Relaxed point defects in Ba2ZnO3 (C2/c)

Each is one defect in a periodic cell, named by the atoms that it adds and removes. Nearby atoms may have rearranged, and its site needn't be the most stable one. Unless it was free, the lattice is the bulk crystal's, which may come from another functional.

One interstitial Co atom (Ba24CoO36Zn12, charge +3, atomic moments summing to 3.8 μB), loosely relaxed in r2SCAN:
73
Lattice="-8.7734 -5.6882 -0.0256 -8.7734 5.6882 -0.0256 0.7622 0 -12.5602" pbc="T T T"
O -9.727 -1.15 -12.196
O -3.69 -1.001 -12.083
O -6.741 4.576 -12.119
Ba -12.575 -1.116 -11.838
Ba -6.362 -1.089 -11.662
Ba -9.529 4.519 -11.704
Ba -8.841 -3.364 -11.023
O -6.183 -3.762 -10.946
O -9.466 1.813 -10.788
Ba -12.341 2.349 -10.761
O -3.126 2.028 -10.684
Ba -6.777 2.355 -10.668
Zn -9.461 -0.116 -10.57
Zn -15.313 0.023 -10.543
Zn -3.603 0.044 -10.414
Co -11.128 -2.665 -9.454
O -8.133 -1.072 -9.49
O -11.128 -0.873 -9.454
O -8.213 -5.494 -9.436
O -14.122 -1.072 -9.418
O -2.355 -1.082 -9.428
O -5.269 0.194 -9.447
Zn -6.942 0.023 -8.365
Zn -1.106 0.044 -8.443
Zn -12.793 -0.117 -8.337
O -10.357 -3.66 -8.199
Ba -6.707 -3.333 -8.214
Ba -9.912 2.35 -8.15
O -12.79 1.813 -8.121
O -7.299 1.925 -7.936
Ba -4.641 2.324 -7.862
Ba -3.954 -1.169 -7.179
Ba -7.121 4.6 -7.222
Ba -9.68 -1.118 -7.071
O -6.74 -1.111 -6.764
O -9.792 4.687 -6.799
O -12.528 -1.15 -6.712
O -7.088 -4.519 -5.91
O -9.96 1.144 -5.814
O -4.173 1.085 -5.777
Ba -12.741 1.153 -5.375
Ba -9.901 -4.453 -5.34
Ba -7 1.163 -5.249
O -6.684 3.755 -4.689
O -9.49 -1.892 -4.591
O -3.734 -1.939 -4.609
Ba -6.875 -2.333 -4.361
Ba -9.886 3.401 -4.38
Ba -12.832 -2.313 -4.348
Zn -15.708 -0.011 -4.318
Zn -9.846 0.02 -4.183
Zn -4.016 -0.032 -4.182
O -8.609 -5.664 -3.256
O -14.432 1.083 -3.258
O -11.51 -0.028 -3.174
O -5.637 0.022 -3.068
O -8.587 1.082 -3.09
O -2.736 1.09 -3.149
Zn -13.175 0.018 -2.166
Zn -1.455 -0.033 -2.115
Ba -10.185 -2.313 -2
Zn -7.311 -0.012 -2.031
Ba -7.37 3.355 -1.964
Ba -4.358 -2.288 -1.943
O -13.529 -1.894 -1.757
O -10.509 3.748 -1.714
O -7.56 -1.935 -1.635
Ba -7.245 -4.524 -1.072
Ba -10.278 1.151 -0.973
Ba -4.343 1.233 -0.984
O -10.072 -4.605 -0.546
O -13.059 1.143 -0.536
O -7.157 1.169 -0.414

One interstitial Co atom (Ba24CoO36Zn12, charge +1, atomic moments summing to 2 μB), loosely relaxed in r2SCAN:
73
Lattice="-8.7734 -5.6882 -0.0256 -8.7734 5.6882 -0.0256 0.7622 0 -12.5602" pbc="T T T"
O -3.905 -1.172 -12.192
O -9.536 -1.131 -12.098
O -6.681 4.587 -12.103
Co -2 1.414 -12.044
Ba -12.303 -1.226 -11.68
Ba -6.542 -1.151 -11.675
Ba -9.376 4.431 -11.571
O -3.379 1.858 -11.015
O -9.176 1.932 -10.874
O -6.274 -3.733 -10.828
Ba -12.402 2.3 -10.68
Zn -3.606 -0.13 -10.56
Ba -6.555 2.319 -10.631
Zn -15.254 0.013 -10.506
Zn -9.432 0.027 -10.505
Ba -8.982 -3.225 -10.343
O -13.977 -1.095 -9.468
O -2.313 -1.122 -9.442
O -8.116 -0.983 -9.386
O -16.897 -0.019 -9.404
O -11.075 -0.035 -9.433
O -5.192 0.082 -9.439
Zn -12.714 -0.012 -8.359
Zn -1.042 0.004 -8.359
Zn -6.823 0.041 -8.323
Ba -9.824 2.303 -8.219
Ba -3.933 2.325 -8.215
O -10.101 -3.759 -7.992
Ba -6.676 -3.374 -8.042
O -12.933 1.917 -7.969
O -7.163 1.948 -7.973
Ba -9.815 -1.182 -7.215
Ba -3.904 -1.185 -7.221
Ba -6.893 4.475 -7.233
O -9.733 4.569 -6.755
O -12.633 -1.141 -6.739
O -6.713 -1.121 -6.723
O -9.996 1.1 -5.858
O -7.048 -4.6 -5.831
O -4.115 1.123 -5.843
Ba -9.877 -4.505 -5.352
Ba -6.956 1.186 -5.364
Ba -12.762 1.176 -5.343
O -9.602 -1.953 -4.612
O -3.687 -1.956 -4.608
O -6.702 3.75 -4.576
Ba -12.833 -2.325 -4.405
Ba -9.853 3.34 -4.419
Ba -6.974 -2.369 -4.336
Zn -4.048 -0.063 -4.267
Zn -15.722 -0.022 -4.234
Zn -9.881 -0.039 -4.241
O -5.787 -0.14 -3.274
O -14.437 1.072 -3.163
O -8.637 1.1 -3.191
O -8.607 -5.61 -3.109
O -11.517 -0.053 -3.144
O -2.816 1.016 -3.103
Zn -7.481 -0.082 -2.154
Zn -1.53 -0.064 -2.089
Zn -13.184 -0.045 -2.095
Ba -4.31 -2.358 -1.936
Ba -10.291 -2.335 -1.931
Ba -7.438 3.444 -1.933
O -7.669 -1.962 -1.692
O -13.528 -1.944 -1.735
O -10.461 3.737 -1.671
Ba -4.82 1.164 -1.277
Ba -7.25 -4.478 -0.937
Ba -10.229 1.162 -0.945
O -13.03 1.094 -0.475
O -7.348 1.099 -0.523
O -10.044 -4.588 -0.419

One interstitial Co atom (Ba24CoO36Zn12, charge -1), relaxed in r2SCAN:
73
Lattice="-8.7734 -5.6882 -0.0256 -8.7734 5.6882 -0.0256 0.7622 0 -12.5602" pbc="T T T"
O -6.801 4.523 -12.186
O -3.765 -1.152 -12.103
O -9.395 -1.14 -12.067
Ba -9.503 4.447 -11.674
Ba -6.556 -1.232 -11.639
Ba -12.026 -1.218 -11.429
O -6.299 -3.798 -10.896
O -9.101 1.921 -10.897
O -3.272 1.867 -10.809
Ba -6.448 2.327 -10.767
Ba -9.398 -3.462 -10.663
Ba -12.444 2.307 -10.666
Zn -15.275 -0.031 -10.578
Zn -9.341 0.032 -10.455
Zn -3.599 -0.033 -10.488
O -13.974 -1.05 -9.48
O -8.171 5.629 -9.451
O -8.16 -1.123 -9.378
O -2.324 -1.132 -9.415
O -5.249 -0.046 -9.412
O -11.003 0.145 -9.311
Zn -12.736 0.026 -8.335
Zn -6.895 0.011 -8.342
Zn -1.058 -0.016 -8.347
Ba -9.761 2.339 -8.262
Ba -6.921 -3.38 -8.2
Ba -3.997 2.297 -8.181
O -10.11 -3.788 -8.007
O -13.098 1.929 -7.981
O -7.13 1.934 -7.985
Ba -9.842 -1.214 -7.232
Ba -3.998 -1.202 -7.237
Ba -6.891 4.501 -7.244
O -12.664 -1.146 -6.74
O -6.784 -1.137 -6.72
O -9.73 4.558 -6.747
O -7.072 -4.589 -5.851
O -10.009 1.101 -5.904
O -4.149 1.132 -5.846
Ba -9.918 -4.515 -5.357
Ba -12.865 1.165 -5.362
Ba -6.98 1.163 -5.358
O -9.654 -1.976 -4.622
O -3.794 -1.927 -4.624
O -6.692 3.744 -4.624
Ba -10.003 3.326 -4.478
Ba -6.985 -2.342 -4.364
Ba -12.859 -2.312 -4.303
Zn -9.96 -0.057 -4.279
Zn -15.726 -0.024 -4.22
Zn -4.063 -0.006 -4.231
O -11.614 0.044 -3.222
O -5.719 0.023 -3.188
O 0.097 0.015 -3.21
O -8.647 0.935 -3.215
O -14.459 1.15 -3.196
O -2.809 1.074 -3.132
Zn -7.358 -0.079 -2.092
Zn -1.536 -0.021 -2.08
Ba -7.719 3.245 -2.09
Zn -13.222 0.045 -1.993
Ba -10.256 -2.362 -1.918
Ba -4.406 -2.323 -1.914
O -10.545 3.737 -1.753
O -7.554 -1.987 -1.717
O -12.977 -1.937 -1.522
Ba -7.361 -4.565 -0.991
Ba -10.242 1.117 -0.953
Ba -4.504 1.21 -0.92
Co -14.652 -1.492 -0.685
O -10.123 -4.606 -0.474
O -7.284 1.015 -0.469
O -12.824 1.233 -0.434

One interstitial Co atom (Ba24CoO36Zn12, charge -3), relaxed in r2SCAN:
73
Lattice="-8.7734 -5.6882 -0.0256 -8.7734 5.6882 -0.0256 0.7622 0 -12.5602" pbc="T T T"
O -9.619 -1.046 -12.211
O -6.624 4.636 -12.203
O -3.879 -1.247 -12.14
Ba -12.351 -1.147 -11.619
Ba -6.559 -1.109 -11.646
Ba -9.679 4.542 -11.605
O -9.214 1.936 -11.041
O -4.203 2.197 -11.039
O -6.471 -3.744 -10.93
Ba -9.192 -3.267 -10.69
Ba -12.578 2.125 -10.655
Ba -6.674 2.504 -10.728
Zn -15.422 0.035 -10.555
Zn -9.506 0.071 -10.587
Zn -3.612 -0.459 -10.244
Co -2.677 1.587 -10.217
O -2.438 -1.875 -9.496
O -8.191 -0.836 -9.457
O -8.263 5.294 -9.51
O -14.072 -0.872 -9.408
O -11.105 0.092 -9.433
O -5.313 -0.831 -9.308
Zn -1.246 0.329 -8.586
Zn -6.799 0.023 -8.352
Zn -12.712 0.005 -8.287
Ba -9.718 2.302 -8.301
Ba -6.759 -3.194 -8.187
Ba -4.187 2.381 -8.125
O -6.907 1.952 -8.021
O -12.993 1.867 -7.816
O -9.277 -3.601 -7.729
Ba -9.778 -1.158 -7.294
Ba -7.049 4.635 -7.292
Ba -3.744 -1.253 -7.21
O -9.769 4.641 -6.816
O -12.492 -1.151 -6.701
O -6.871 -1.042 -6.658
O -6.885 -4.568 -5.802
O -4.078 1.113 -5.818
O -9.899 1.175 -5.834
Ba -9.782 -4.498 -5.419
Ba -6.891 1.214 -5.354
Ba -12.765 1.165 -5.33
O -3.688 -1.95 -4.559
O -9.568 -1.927 -4.575
O -6.603 3.75 -4.613
Ba -12.732 -2.357 -4.377
Ba -6.953 -2.321 -4.396
Ba -9.846 3.388 -4.405
Zn -15.643 -0.033 -4.251
Zn -9.82 -0.006 -4.26
Zn -3.974 -0.024 -4.206
O -11.481 -0.023 -3.187
O -5.667 -0.026 -3.192
O -8.557 1.114 -3.188
O -8.556 5.642 -3.202
O -14.417 1.063 -3.143
O -2.738 1.091 -3.125
Zn -13.13 -0.037 -2.093
Zn -7.313 -0.012 -2.11
Zn -1.448 -0.009 -2.087
Ba -10.249 -2.321 -1.926
Ba -4.392 -2.338 -1.921
Ba -7.226 3.37 -1.937
O -10.539 3.773 -1.767
O -13.383 -1.956 -1.741
O -7.597 -1.924 -1.741
Ba -7.325 -4.487 -0.981
Ba -10.223 1.233 -1.005
Ba -4.398 1.148 -0.767
O -9.994 -4.546 -0.548
O -12.987 1.144 -0.548
O -7.227 1.142 -0.523

One interstitial Co atom (Ba24CoO36Zn12, charge -2, atomic moments summing to 1 μB), loosely relaxed in r2SCAN:
73
Lattice="-8.7734 -5.6882 -0.0256 -8.7734 5.6882 -0.0256 0.7622 0 -12.5602" pbc="T T T"
O -9.647 -1.082 -12.204
O -6.652 4.606 -12.189
O -3.778 -1.182 -12.105
Ba -6.481 -1.119 -11.651
Ba -12.364 -1.076 -11.639
Ba -9.601 4.484 -11.618
O -4.007 2.252 -11.069
O -9.115 1.904 -11.036
O -6.437 -3.763 -10.935
Ba -9.087 -3.288 -10.768
Ba -6.563 2.45 -10.724
Zn -15.389 0.01 -10.552
Zn -9.479 0.042 -10.583
Ba -12.561 2.161 -10.638
Zn -3.526 -0.426 -10.22
Co -2.672 1.664 -9.992
O -2.379 -1.865 -9.457
O -8.172 -0.919 -9.475
O -8.246 5.392 -9.493
O -14.074 -0.938 -9.41
O -11.103 0.125 -9.435
O -5.275 -0.73 -9.338
Zn -1.263 0.172 -8.599
Zn -6.809 -0.026 -8.352
Zn -12.737 0.006 -8.31
Ba -9.676 2.268 -8.289
Ba -6.864 -3.239 -8.173
O -6.933 1.91 -8.009
Ba -4.265 2.386 -8.003
O -9.643 -3.567 -7.928
O -13.121 1.859 -7.844
Ba -9.819 -1.143 -7.312
Ba -7.057 4.598 -7.285
Ba -3.806 -1.283 -7.203
O -9.784 4.662 -6.839
O -12.521 -1.116 -6.693
O -6.844 -1.089 -6.666
O -7.048 -4.556 -5.835
O -4.108 1.099 -5.788
O -9.943 1.187 -5.819
Ba -9.841 -4.458 -5.469
Ba -12.757 1.178 -5.337
Ba -6.908 1.185 -5.336
O -9.543 -1.919 -4.608
O -3.683 -1.945 -4.55
O -6.642 3.749 -4.64
Ba -6.938 -2.332 -4.371
Ba -9.839 3.408 -4.394
Ba -12.769 -2.341 -4.346
Zn -15.688 -0.029 -4.278
Zn -9.824 -0.006 -4.264
Zn -3.964 -0.023 -4.186
O -11.479 -0.044 -3.187
O -5.64 0.008 -3.152
O -14.424 1.061 -3.196
O -8.556 1.09 -3.171
O -8.569 5.675 -3.196
O -2.716 1.111 -3.134
Zn -13.133 -0.016 -2.121
Zn -7.292 -0.013 -2.095
Zn -1.444 -0.002 -2.081
Ba -10.218 -2.323 -1.965
Ba -4.373 -2.298 -1.921
Ba -7.259 3.355 -1.94
O -10.523 3.773 -1.751
O -13.422 -1.93 -1.74
O -7.574 -1.931 -1.715
Ba -7.305 -4.498 -1.002
Ba -10.208 1.224 -1.001
Ba -4.342 1.177 -0.801
O -13.001 1.176 -0.578
O -10.028 -4.546 -0.521
O -7.162 1.133 -0.502

One interstitial Co atom (Ba24CoO36Zn12, atomic moments summing to 1 μB), loosely relaxed in r2SCAN:
73
Lattice="-8.7734 -5.6882 -0.0256 -8.7734 5.6882 -0.0256 0.7622 0 -12.5602" pbc="T T T"
O -3.94 -1.22 -12.158
O -9.533 -1.098 -12.111
Co -2.009 1.402 -12.056
O -6.662 4.565 -12.109
Ba -12.297 -1.229 -11.676
Ba -6.55 -1.162 -11.65
Ba -9.37 4.464 -11.587
O -3.475 1.885 -11.03
O -9.186 1.937 -10.871
O -6.259 -3.755 -10.828
Ba -12.388 2.298 -10.681
Zn -3.586 -0.087 -10.581
Ba -6.534 2.313 -10.641
Zn -15.249 -0.002 -10.515
Zn -9.436 0.029 -10.506
Ba -9.053 -3.271 -10.42
O -13.971 -1.101 -9.467
O -2.318 -1.132 -9.436
O -8.132 -0.984 -9.383
O -16.887 -0.039 -9.397
O -11.072 -0.039 -9.419
O -5.191 0.044 -9.415
Zn -12.72 -0.01 -8.36
Zn -1.043 -0.011 -8.36
Zn -6.832 0.031 -8.317
Ba -9.812 2.306 -8.222
Ba -3.932 2.308 -8.246
Ba -6.74 -3.365 -8.08
O -10.104 -3.778 -7.984
O -12.965 1.916 -7.971
O -7.155 1.944 -7.969
Ba -9.805 -1.191 -7.223
Ba -3.915 -1.174 -7.23
Ba -6.876 4.477 -7.235
O -12.628 -1.146 -6.744
O -6.726 -1.131 -6.708
O -9.723 4.556 -6.749
O -9.993 1.1 -5.861
O -4.125 1.122 -5.851
O -7.044 -4.596 -5.842
Ba -6.952 1.178 -5.358
Ba -9.883 -4.526 -5.347
Ba -12.768 1.175 -5.346
O -9.611 -1.958 -4.606
O -3.689 -1.955 -4.614
O -6.674 3.747 -4.584
Ba -12.804 -2.33 -4.406
Ba -9.862 3.352 -4.402
Ba -6.979 -2.369 -4.332
Zn -4.051 -0.058 -4.263
Zn -15.711 -0.024 -4.244
Zn -9.876 -0.039 -4.238
O -5.779 -0.159 -3.265
O -11.52 -0.025 -3.159
O -14.441 1.087 -3.174
O -8.626 1.098 -3.19
O -8.602 -5.658 -3.142
O -2.813 1.023 -3.116
Zn -7.452 -0.063 -2.127
Zn -13.181 -0.018 -2.099
Zn -1.513 -0.009 -2.044
Ba -10.3 -2.343 -1.885
Ba -4.327 -2.335 -1.925
Ba -7.412 3.432 -1.934
O -13.524 -1.913 -1.755
O -7.67 -1.954 -1.691
O -10.472 3.762 -1.682
Ba -4.784 1.195 -1.204
Ba -7.257 -4.481 -0.928
Ba -10.232 1.173 -0.949
O -13.024 1.11 -0.477
O -7.373 1.105 -0.498
O -9.945 -4.57 -0.429

One interstitial Co atom (Ba24CoO36Zn12, charge +2, atomic moments summing to 2.9 μB), relaxed in r2SCAN:
73
Lattice="-8.7734 -5.6882 -0.0256 -8.7734 5.6882 -0.0256 0.7622 0 -12.5602" pbc="T T T"
O -9.657 -1.128 -12.216
O -3.698 -1.013 -12.093
O -6.739 4.568 -12.123
Ba -12.542 -1.142 -11.8
Ba -6.389 -1.095 -11.653
Ba -9.526 4.521 -11.69
Ba -8.907 -3.356 -10.999
O -6.201 -3.76 -10.94
O -9.425 1.829 -10.798
O -3.161 2.032 -10.774
Ba -6.739 2.349 -10.666
Ba -12.347 2.367 -10.741
Zn -9.512 -0.126 -10.529
Zn -15.324 0.022 -10.544
Zn -3.587 0.078 -10.434
Co -11.127 -2.716 -9.453
O -8.114 -1.08 -9.487
O -11.129 -0.786 -9.454
O -8.222 -5.537 -9.446
O -14.142 -1.078 -9.422
O -2.354 -1.07 -9.429
O -5.26 0.152 -9.439
Zn -12.745 -0.123 -8.379
Zn -6.932 0.022 -8.366
Zn -1.121 0.077 -8.424
Ba -6.746 -3.338 -8.218
Ba -9.907 2.367 -8.169
O -10.32 -3.657 -8.108
O -12.831 1.831 -8.112
O -7.281 1.928 -7.945
Ba -4.575 2.334 -7.886
Ba -3.957 -1.165 -7.193
Ba -7.094 4.593 -7.229
Ba -9.714 -1.142 -7.107
O -6.743 -1.119 -6.76
O -9.784 4.676 -6.789
O -12.598 -1.126 -6.694
O -7.09 -4.525 -5.9
O -9.97 1.145 -5.822
O -4.186 1.089 -5.772
Ba -9.908 -4.448 -5.351
Ba -12.749 1.164 -5.388
Ba -6.992 1.164 -5.272
O -6.693 3.75 -4.671
O -9.5 -1.898 -4.596
O -3.735 -1.934 -4.604
Ba -6.89 -2.331 -4.37
Ba -9.891 3.392 -4.382
Ba -12.841 -2.319 -4.343
Zn -15.715 -0.013 -4.31
Zn -9.852 0.015 -4.199
Zn -4.016 -0.028 -4.183
O -11.509 -0.034 -3.174
O 0.166 0.019 -3.222
O -14.433 1.076 -3.247
O -5.638 0.019 -3.076
O -8.584 1.076 -3.101
O -2.736 1.093 -3.148
Zn -13.166 0.015 -2.149
Zn -1.457 -0.029 -2.115
Ba -10.177 -2.32 -2.006
Zn -7.305 -0.015 -2.038
Ba -7.356 3.355 -1.954
Ba -4.354 -2.296 -1.94
O -13.519 -1.899 -1.752
O -7.55 -1.94 -1.65
O -10.509 3.753 -1.718
Ba -7.251 -4.526 -1.052
Ba -10.268 1.164 -0.959
Ba -4.337 1.239 -0.972
O -10.058 -4.601 -0.551
O -13.048 1.145 -0.526
O -7.155 1.163 -0.423

One interstitial Cu atom (Ba24CuO36Zn12, charge +1), relaxed in r2SCAN:
73
Lattice="-8.7734 -5.6882 -0.0256 -8.7734 5.6882 -0.0256 0.7622 0 -12.5602" pbc="T T T"
O -9.649 -1.106 -12.187
O -3.745 -1.149 -12.123
O -6.719 4.545 -12.141
Ba -6.409 -1.121 -11.661
Ba -9.513 4.494 -11.679
Ba -12.354 -1.233 -11.624
Ba -8.918 -3.299 -11.009
O -3.227 1.845 -10.97
O -6.254 -3.779 -10.926
O -9.196 1.926 -10.92
Ba -12.394 2.25 -10.677
Ba -6.629 2.34 -10.699
Zn -15.309 -0.021 -10.555
Zn -9.477 -0.001 -10.551
Zn -3.629 -0.105 -10.46
O -8.217 -5.631 -9.471
O -8.169 -1.067 -9.491
O -11.131 0.046 -9.454
O -2.356 -1.22 -9.421
O -14.086 -1.082 -9.427
O -5.264 0.079 -9.422
Cu -2.329 1.874 -9.416
Zn -1.069 -0.109 -8.391
Zn -12.787 -0.01 -8.361
Zn -6.944 -0.016 -8.36
Ba -6.872 -3.355 -8.192
Ba -9.861 2.257 -8.227
O -13.073 1.917 -7.99
O -7.227 1.913 -7.956
O -10.188 -3.835 -7.898
Ba -4.555 2.38 -7.89
Ba -9.898 -1.224 -7.283
Ba -3.975 -1.199 -7.202
Ba -7.059 4.566 -7.218
O -6.758 -1.142 -6.75
O -9.727 4.542 -6.754
O -12.609 -1.112 -6.724
O -7.105 -4.563 -5.859
O -9.986 1.086 -5.869
O -4.231 1.102 -5.772
Ba -12.773 1.168 -5.371
Ba -9.885 -4.522 -5.335
Ba -7.008 1.129 -5.309
O -6.652 3.722 -4.661
O -9.555 -1.955 -4.642
O -3.72 -1.946 -4.602
Ba -6.941 -2.348 -4.378
Ba -9.882 3.326 -4.384
Ba -12.816 -2.326 -4.344
Zn -15.696 -0.041 -4.285
Zn -9.868 -0.042 -4.263
Zn -4.024 -0.041 -4.195
O -11.506 -0.046 -3.174
O -14.414 1.027 -3.207
O -8.577 5.619 -3.207
O -5.66 -0.061 -3.111
O -8.596 1.027 -3.139
O -2.734 1.067 -3.149
Zn -13.142 -0.044 -2.084
Zn -7.316 -0.042 -2.06
Zn -1.442 -0.041 -2.102
Ba -10.192 -2.322 -2.011
Ba -4.364 -2.359 -1.934
Ba -7.3 3.337 -1.943
O -13.453 -1.958 -1.705
O -7.583 -1.965 -1.657
O -10.532 3.746 -1.721
Ba -7.232 -4.561 -1.013
Ba -10.24 1.174 -0.979
Ba -4.347 1.164 -0.979
O -10.013 -4.582 -0.556
O -13.03 1.083 -0.476
O -7.132 1.123 -0.46

One interstitial Cu atom (Ba24CuO36Zn12, charge +3), loosely relaxed in r2SCAN:
73
Lattice="-8.7734 -5.6882 -0.0256 -8.7734 5.6882 -0.0256 0.7622 0 -12.5602" pbc="T T T"
O -9.635 -1.128 -12.164
O -3.697 -1.137 -12.144
O -6.795 4.703 -11.884
Ba -6.662 -1.226 -11.672
Ba -12.535 -1.113 -11.688
Ba -9.715 4.308 -11.65
Zn -7.694 -4.82 -11.549
O -6.267 -3.711 -11.03
O -9.213 1.887 -10.876
O -3.574 1.928 -10.895
Ba -6.538 2.113 -10.656
Ba -12.49 2.309 -10.675
Ba -9.892 -3.148 -10.517
Zn -9.518 -0.001 -10.534
Zn -3.697 -0.013 -10.522
Cu -15.45 -0.606 -10.034
O -8.341 -5.511 -9.739
O -11.17 -0.174 -9.485
O -5.326 -0.135 -9.458
O -13.963 -1.307 -9.358
O -8.257 -1.091 -9.426
O -2.396 -1.047 -9.397
Zn -1.089 -0.024 -8.35
Ba -6.936 -3.39 -8.266
Zn -12.741 -0.055 -8.343
Zn -6.951 -0.05 -8.348
Ba -9.804 2.254 -8.222
Ba -4.036 2.213 -8.121
O -13.052 1.845 -8.039
O -7.166 1.871 -7.975
O -10.088 -3.827 -7.95
Ba -9.829 -1.241 -7.198
Ba -4.013 -1.246 -7.222
Ba -6.881 4.396 -7.033
O -6.76 -1.187 -6.756
O -9.575 4.519 -6.825
O -12.672 -1.183 -6.743
O -7.065 -4.612 -5.882
O -9.939 1.074 -5.841
O -4.08 1.096 -5.788
Ba -12.675 1.163 -5.406
Ba -9.821 -4.544 -5.334
Ba -6.883 1.113 -5.339
O -9.519 -1.982 -4.619
O -3.602 -1.926 -4.617
O -6.673 3.728 -4.546
Ba -6.887 -2.363 -4.443
Ba -9.779 3.337 -4.418
Ba -12.778 -2.349 -4.336
Zn -15.638 -0.011 -4.277
Zn -9.781 -0.073 -4.234
Zn -3.921 -0.024 -4.197
O -14.239 1.026 -3.319
O -5.596 -0.041 -3.155
O -8.533 1.056 -3.178
O -8.457 -5.585 -3.09
O -11.397 -0.153 -3.14
O -2.66 1.018 -3.009
Zn -13.033 -0.044 -2.118
Zn -7.264 -0.034 -2.115
Ba -4.216 -2.263 -1.984
Zn -1.325 -0.023 -1.992
Ba -10.123 -2.398 -1.927
Ba -7.362 3.381 -1.92
O -7.52 -1.943 -1.752
O -13.525 -1.899 -1.683
O -10.36 3.753 -1.706
Ba -6.935 -4.373 -1.26
Ba -10.186 1.119 -0.988
Ba -4.448 1.191 -0.956
O -12.996 1.149 -0.539
O -7.191 1.109 -0.506
O -9.858 -4.618 -0.266

One interstitial Cu atom (Ba24CuO36Zn12, charge -1), relaxed in r2SCAN:
73
Lattice="-8.7734 -5.6882 -0.0256 -8.7734 5.6882 -0.0256 0.7622 0 -12.5602" pbc="T T T"
O -9.617 -1.102 -12.171
O -6.676 4.606 -12.167
O -3.825 -1.239 -12.141
Ba -12.339 -1.104 -11.675
Ba -6.468 -1.078 -11.661
Ba -9.544 4.472 -11.606
O -3.969 2.232 -11.134
O -9.119 1.897 -10.983
O -6.386 -3.74 -10.911
Ba -8.975 -3.242 -10.753
Ba -12.518 2.064 -10.665
Ba -6.534 2.407 -10.696
Zn -15.358 0.008 -10.548
Zn -9.46 0.033 -10.549
Zn -3.606 -0.594 -10.311
Cu -2.631 1.399 -10.223
O -2.436 -1.877 -9.473
O -8.137 -0.949 -9.454
O -8.224 5.533 -9.467
O -14.052 -0.974 -9.428
O -5.231 -0.249 -9.354
O -11.091 0.051 -9.414
Zn -1.214 0.241 -8.568
Zn -12.743 -0.007 -8.304
Zn -6.85 0.024 -8.311
Ba -9.709 2.294 -8.259
Ba -6.904 -3.291 -8.114
Ba -4.19 2.364 -8.055
O -6.972 1.965 -7.954
O -9.712 -3.557 -7.85
O -13.131 1.858 -7.879
Ba -9.808 -1.12 -7.257
Ba -7.028 4.597 -7.277
Ba -3.839 -1.268 -7.215
O -9.82 4.696 -6.894
O -12.569 -1.146 -6.703
O -6.814 -1.094 -6.678
O -7.059 -4.559 -5.821
O -4.114 1.116 -5.823
O -9.962 1.204 -5.817
Ba -9.839 -4.468 -5.41
Ba -12.757 1.175 -5.345
Ba -6.916 1.189 -5.32
O -9.547 -1.9 -4.595
O -3.683 -1.936 -4.582
O -6.662 3.753 -4.631
Ba -12.784 -2.34 -4.37
Ba -6.948 -2.328 -4.361
Ba -9.841 3.428 -4.41
Zn -15.691 -0.027 -4.264
Zn -9.834 0.016 -4.247
Zn -3.981 -0.021 -4.214
O -17.335 0.003 -3.176
O -11.487 -0.042 -3.181
O -5.655 -0.017 -3.166
O -14.419 1.067 -3.198
O -8.569 1.111 -3.161
O -2.726 1.082 -3.127
Zn -13.144 -0.03 -2.127
Zn -7.317 -0.017 -2.103
Ba -10.227 -2.323 -1.963
Zn -1.441 0.003 -2.041
Ba -4.348 -2.334 -1.94
Ba -7.272 3.367 -1.925
O -13.42 -1.946 -1.751
O -7.593 -1.928 -1.698
O -10.503 3.77 -1.737
Ba -7.282 -4.497 -0.998
Ba -10.211 1.207 -0.987
Ba -4.396 1.148 -0.901
O -13.004 1.148 -0.573
O -10.054 -4.535 -0.469
O -7.179 1.129 -0.509

One interstitial Cu atom (Ba24CuO36Zn12, charge -3), relaxed in r2SCAN:
73
Lattice="-8.7734 -5.6882 -0.0256 -8.7734 5.6882 -0.0256 0.7622 0 -12.5602" pbc="T T T"
O -9.556 -1.088 -12.172
O -3.858 -1.257 -12.101
O -6.721 4.527 -12.095
Ba -6.491 -1.088 -11.766
Ba -12.246 -1.144 -11.676
Ba -9.573 4.471 -11.598
O -3.981 2.187 -11.214
O -9.126 1.919 -10.953
O -6.382 -3.777 -10.868
Ba -8.958 -3.248 -10.741
Ba -12.537 2.035 -10.676
Ba -6.54 2.339 -10.72
Zn -9.428 0.046 -10.558
Zn -15.35 -0.032 -10.525
Zn -3.657 -0.614 -10.286
Cu -2.646 1.371 -10.279
O -2.48 -1.902 -9.468
O -8.126 -0.95 -9.453
O -8.226 5.551 -9.458
O -14.027 -1.017 -9.429
O -11.079 0.039 -9.434
O -5.237 -0.173 -9.308
Zn -1.229 0.239 -8.582
Zn -12.726 -0.023 -8.317
Zn -6.884 0.047 -8.285
Ba -9.731 2.271 -8.228
Ba -6.905 -3.275 -8.091
Ba -4.195 2.335 -8.062
O -7.009 1.993 -7.974
O -9.681 -3.573 -7.872
O -13.118 1.832 -7.863
Ba -7.012 4.592 -7.283
Ba -3.891 -1.28 -7.204
Ba -9.806 -1.129 -7.172
O -9.854 4.655 -6.974
O -12.53 -1.167 -6.746
O -6.85 -1.072 -6.664
O -4.097 1.087 -5.856
O -7.102 -4.547 -5.835
O -9.88 1.139 -5.726
Ba -9.841 -4.545 -5.422
Ba -12.688 1.109 -5.299
Ba -7.01 1.316 -5.259
O -9.807 -2.109 -4.706
O -6.445 3.851 -4.721
O -3.923 -1.975 -4.594
Ba -12.618 -2.365 -4.398
Ba -9.991 3.516 -4.377
Ba -6.981 -2.304 -4.348
Zn -15.67 -0.007 -4.284
Zn -4.092 -0.035 -4.227
Zn -9.557 -0.027 -4.015
O -11.388 0.082 -3.172
O -5.739 0.088 -3.16
O -14.369 0.985 -3.181
O -2.752 1.004 -3.164
O -8.568 2.018 -3.152
O -8.555 5.65 -3.15
Zn -7.605 -0.006 -2.34
Zn -13.028 -0.049 -2.12
Ba -10.166 -2.309 -1.953
Zn -1.453 0.024 -2.026
Ba -4.506 -2.376 -1.918
Ba -7.069 3.449 -1.939
O -13.153 -1.985 -1.737
O -10.733 3.876 -1.657
O -7.361 -2.164 -1.568
Ba -10.123 1.33 -1.058
Ba -7.256 -4.605 -0.98
Ba -4.433 1.072 -0.98
O -7.26 1.069 -0.614
O -13.039 1.1 -0.539
O -10.018 -4.534 -0.449
